Relaxed point defects in Nb8FeSi3 (P422)

Each is one defect in a periodic cell, named by the atoms that it adds and removes. Nearby atoms may have rearranged, and its site needn't be the most stable one. Unless it was free, the lattice is the bulk crystal's, which may come from another functional.

One Nb vacancy (Fe8Nb63Si24, net moment 1.3 μB), relaxed in r2SCAN:
95
Lattice="0 -12.3962 0 6.1981 6.1981 -10.1358 24.7925 0 -20.2717" pbc="T T T"
Nb 30.034 2.035 -29.157
Nb 30.082 -4.048 -29.137
Si 27.912 3.091 -27.882
Nb 26.884 -0.971 -26.594
Nb 26.879 5.225 -26.599
Si 27.888 -3.089 -25.336
Fe 24.79 0.002 -25.335
Nb 25.774 -8.278 -24.103
Nb 26.873 -5.207 -24.095
Nb 23.814 -4.105 -24.097
Nb 25.768 -2.073 -24.082
Nb 26.876 0.998 -24.058
Nb 23.812 2.094 -24.087
Si 24.785 -6.196 -22.862
Si 21.705 -3.117 -22.785
Si 24.786 0.011 -22.802
Si 21.721 3.12 -22.783
Nb 23.845 -8.228 -21.49
Nb 22.769 -5.238 -21.5
Nb 23.837 -2.083 -21.528
Nb 20.678 -0.981 -21.515
Nb 22.708 0.984 -21.506
Nb 20.689 5.246 -21.519
Fe 24.761 -12.374 -20.255
Si 21.713 -9.284 -20.266
Fe 18.591 -6.184 -20.264
Si 21.711 -3.115 -20.266
Fe 18.594 0.013 -20.268
Nb 19.57 -8.277 -19.022
Nb 22.754 -7.167 -19.042
Nb 20.685 -5.238 -19.003
Nb 17.609 -4.12 -19.022
Nb 19.576 -2.086 -19.014
Nb 22.707 -0.973 -19.022
Nb 20.68 0.993 -19.012
Nb 17.577 2.111 -19.017
Si 21.706 -9.275 -17.752
Si 18.593 -6.193 -17.725
Si 18.589 0.011 -17.746
Nb 19.572 -10.3 -16.462
Nb 17.607 -8.289 -16.463
Nb 19.58 -4.108 -16.452
Nb 17.611 -2.086 -16.464
Nb 14.475 -0.979 -16.467
Nb 16.512 0.986 -16.452
Nb 14.464 5.208 -16.465
Nb 16.502 -5.227 -16.441
Fe 12.418 -6.206 -15.202
Si 15.488 -3.097 -15.205
Fe 12.387 -0.004 -15.193
Fe 18.591 -0.001 -15.214
Si 15.489 3.103 -15.202
Nb 16.503 -0.975 -13.966
Nb 14.477 0.983 -13.952
Nb 13.375 -8.285 -13.931
Nb 16.505 -7.178 -13.945
Nb 14.483 -5.21 -13.941
Nb 11.415 -4.107 -13.943
Nb 13.378 -2.082 -13.936
Nb 11.406 2.088 -13.939
Si 12.396 -6.191 -12.662
Si 12.393 0 -12.66
Si 9.277 -3.06 -12.638
Nb 13.372 -10.312 -11.378
Nb 11.404 -8.276 -11.385
Nb 10.309 -5.193 -11.388
Nb 13.377 -4.095 -11.389
Nb 11.399 -2.079 -11.358
Nb 10.285 0.947 -11.402
Nb 8.269 5.236 -11.367
Nb 8.177 -0.95 -11.336
Si 9.231 -3.057 -10.116
Si 9.274 3.084 -10.133
Nb 7.149 -8.279 -8.87
Nb 10.3 -7.177 -8.876
Nb 8.286 -5.235 -8.882
Nb 10.303 -0.949 -8.86
Nb 8.222 0.947 -8.902
Fe 7.219 -1.988 -8.838
Si 9.279 -9.322 -7.616
Si 6.19 -6.183 -7.6
Si 9.252 -3.084 -7.609
Si 6.202 -0.036 -7.587
Nb 7.166 -10.322 -6.313
Nb 5.219 -8.274 -6.314
Nb 4.112 -5.204 -6.326
Nb 7.174 -4.109 -6.317
Nb 5.22 -2.102 -6.309
Nb 4.119 0.983 -6.302
Si 3.102 -9.289 -5.059
Nb 4.103 -7.171 -3.8
Nb 4.113 -0.971 -3.808
Si 3.071 -3.098 -2.512
Nb 0.942 -10.297 -1.246
Nb 0.947 -4.166 -1.229

One Fe vacancy (Fe7Nb64Si24, net moment 1.3 μB), relaxed in r2SCAN:
95
Lattice="0 -12.3962 0 6.1981 6.1981 -10.1358 24.7925 0 -20.2717" pbc="T T T"
Nb 30.036 -4.172 -29.17
Nb 30.038 2.093 -29.148
Si 27.916 -3.113 -27.89
Nb 26.882 -0.98 -26.602
Nb 26.876 5.22 -26.59
Si 27.889 3.102 -25.34
Nb 25.77 -8.282 -24.089
Nb 26.877 -5.212 -24.078
Nb 23.815 -4.114 -24.089
Nb 25.771 -2.086 -24.107
Nb 26.879 0.978 -24.107
Nb 23.814 2.086 -24.107
Si 24.792 0 -22.863
Si 24.792 -6.198 -22.808
Si 21.718 -3.085 -22.789
Si 21.707 3.074 -22.789
Nb 23.84 -8.291 -21.531
Nb 22.712 -5.22 -21.516
Nb 23.838 -2.026 -21.509
Nb 20.687 -0.952 -21.531
Nb 22.767 0.955 -21.509
Nb 20.684 5.209 -21.525
Si 21.713 -3.079 -20.272
Si 21.713 3.079 -20.272
Nb 19.583 -8.288 -19.018
Nb 22.712 -7.176 -19.027
Nb 20.684 -5.209 -19.018
Nb 17.606 -4.109 -19.018
Nb 19.572 -2.081 -19.027
Nb 22.767 -0.955 -19.035
Nb 20.687 0.952 -19.012
Nb 17.616 2.081 -19.027
Si 21.707 -3.074 -17.754
Si 18.594 -6.198 -17.745
Si 18.594 0 -17.736
Nb 19.581 -10.312 -16.465
Nb 17.614 -8.287 -16.466
Nb 16.505 -5.218 -16.466
Nb 19.574 -4.109 -16.466
Nb 17.608 -2.084 -16.465
Nb 16.51 0.978 -16.455
Nb 14.481 5.212 -16.465
Nb 14.483 -0.978 -16.437
Fe 18.594 -6.198 -15.22
Si 15.493 -3.102 -15.204
Fe 12.396 0 -15.187
Fe 18.594 0 -15.204
Si 15.498 3.097 -15.204
Nb 16.508 -7.176 -13.971
Nb 14.48 -5.22 -13.953
Nb 13.383 -8.283 -13.942
Nb 11.41 -4.114 -13.942
Nb 13.376 -2.089 -13.941
Nb 16.51 -0.986 -13.942
Nb 14.486 0.98 -13.941
Nb 11.416 2.089 -13.941
Si 12.396 -6.198 -12.672
Si 12.396 0 -12.662
Si 9.283 3.124 -12.653
Nb 13.385 -10.307 -11.39
Nb 11.418 -8.279 -11.38
Nb 10.304 -5.246 -11.396
Nb 13.374 -4.118 -11.38
Nb 11.408 -2.09 -11.39
Nb 8.279 -0.978 -11.38
Nb 10.307 0.989 -11.39
Nb 8.224 5.243 -11.373
Fe 12.396 -6.198 -10.136
Si 9.277 -3.119 -10.136
Fe 12.396 0 -10.136
Si 9.277 3.119 -10.136
Nb 7.153 -8.224 -8.899
Nb 10.304 -7.15 -8.876
Nb 8.224 -5.243 -8.899
Nb 7.15 -2.093 -8.876
Nb 10.307 -0.989 -8.882
Nb 8.279 0.978 -8.891
Si 9.272 -9.283 -7.618
Si 9.283 -3.124 -7.618
Si 6.198 0 -7.6
Si 6.198 -6.198 -7.545
Nb 7.176 -10.312 -6.319
Nb 5.22 -8.285 -6.301
Nb 4.112 -5.22 -6.301
Nb 7.176 -4.112 -6.301
Nb 5.22 -2.084 -6.319
Nb 4.114 0.986 -6.329
Si 3.102 -3.097 -5.068
Fe 6.198 0 -5.068
Nb 4.109 -7.178 -3.806
Nb 4.114 -0.978 -3.817
Si 3.074 -9.311 -2.517
Nb 0.952 -4.106 -1.26
Nb 0.955 -10.37 -1.237
Fe 0 -6.198 0

One Si vacancy (Fe8Nb64Si23), relaxed in r2SCAN:
95
Lattice="0 -12.3962 0 6.1981 6.1981 -10.1358 24.7925 0 -20.2717" pbc="T T T"
Nb 30.028 -4.095 -29.158
Nb 30.019 2.076 -29.15
Nb 26.877 -0.978 -26.6
Nb 26.868 5.227 -26.597
Si 27.892 3.099 -25.348
Nb 25.769 -8.277 -24.097
Nb 26.871 -5.223 -24.092
Nb 23.822 -4.107 -24.065
Nb 25.765 -2.082 -24.089
Nb 26.871 0.976 -24.097
Nb 23.817 2.079 -24.092
Si 24.792 -6.198 -22.806
Si 21.693 -3.099 -22.795
Si 24.793 0 -22.806
Nb 23.82 -8.28 -21.522
Nb 22.714 -5.222 -21.514
Nb 23.816 -2.079 -21.514
Nb 20.673 -0.976 -21.514
Nb 22.714 0.975 -21.519
Nb 20.673 5.223 -21.519
Si 21.693 -3.099 -20.263
Si 21.693 3.099 -20.272
Nb 19.557 -8.301 -19.023
Nb 22.708 -7.176 -19.011
Nb 20.67 -5.227 -19.014
Nb 17.616 -4.114 -19.011
Nb 19.566 -2.076 -19.014
Nb 22.717 -0.971 -19.014
Nb 20.679 0.978 -19.011
Nb 17.568 2.106 -19.004
Si 21.693 -9.297 -17.738
Si 18.577 -6.216 -17.738
Si 21.693 -3.099 -17.738
Si 18.577 0.018 -17.738
Nb 19.557 -10.293 -16.453
Nb 17.568 -8.304 -16.471
Nb 16.492 -5.235 -16.453
Nb 19.566 -4.122 -16.461
Nb 17.616 -2.084 -16.464
Nb 14.499 -0.963 -16.453
Nb 16.488 1.026 -16.471
Nb 14.502 5.172 -16.471
Si 15.495 -9.297 -15.197
Fe 12.434 -6.222 -15.214
Fe 18.571 -6.236 -15.214
Si 15.495 -3.099 -15.204
Fe 12.42 0.038 -15.214
Fe 18.557 0.024 -15.214
Nb 14.478 -5.225 -13.954
Nb 11.42 -4.119 -13.961
Nb 13.372 -2.079 -13.956
Nb 16.512 -0.973 -13.954
Nb 11.423 2.082 -13.954
Nb 13.366 -8.289 -13.93
Nb 16.504 -7.168 -13.93
Nb 14.487 0.97 -13.93
Si 12.397 -6.198 -12.67
Si 15.495 -3.099 -12.67
Si 12.396 0 -12.67
Nb 13.372 -10.317 -11.378
Nb 11.421 -8.277 -11.384
Nb 10.305 -5.228 -11.41
Nb 13.369 -4.116 -11.386
Nb 11.426 -2.091 -11.41
Nb 8.289 -0.97 -11.41
Nb 10.314 0.973 -11.386
Nb 8.28 5.225 -11.386
Fe 6.236 -6.174 -10.126
Fe 12.372 -6.16 -10.126
Si 9.297 -3.099 -10.143
Fe 6.222 -0.038 -10.126
Fe 12.358 -0.024 -10.126
Si 9.297 3.099 -10.136
Nb 7.176 -8.282 -8.875
Nb 10.293 -7.161 -8.887
Nb 8.304 -5.172 -8.869
Nb 7.224 -2.106 -8.869
Nb 10.29 -1.026 -8.869
Nb 8.301 0.963 -8.887
Si 9.297 -9.297 -7.602
Si 6.216 -6.18 -7.602
Si 6.216 -0.018 -7.602
Nb 7.176 -10.312 -6.329
Nb 5.227 -8.274 -6.326
Nb 4.114 -5.22 -6.329
Nb 7.224 -4.092 -6.335
Nb 5.235 -2.103 -6.317
Nb 4.122 0.971 -6.326
Si 3.099 -3.099 -5.068
Nb 4.119 -7.174 -3.825
Nb 4.119 -0.975 -3.82
Si 3.099 -9.297 -2.545
Si 3.099 -3.099 -2.534
Nb 0.97 -10.305 -1.274
Nb 0.975 -4.119 -1.248
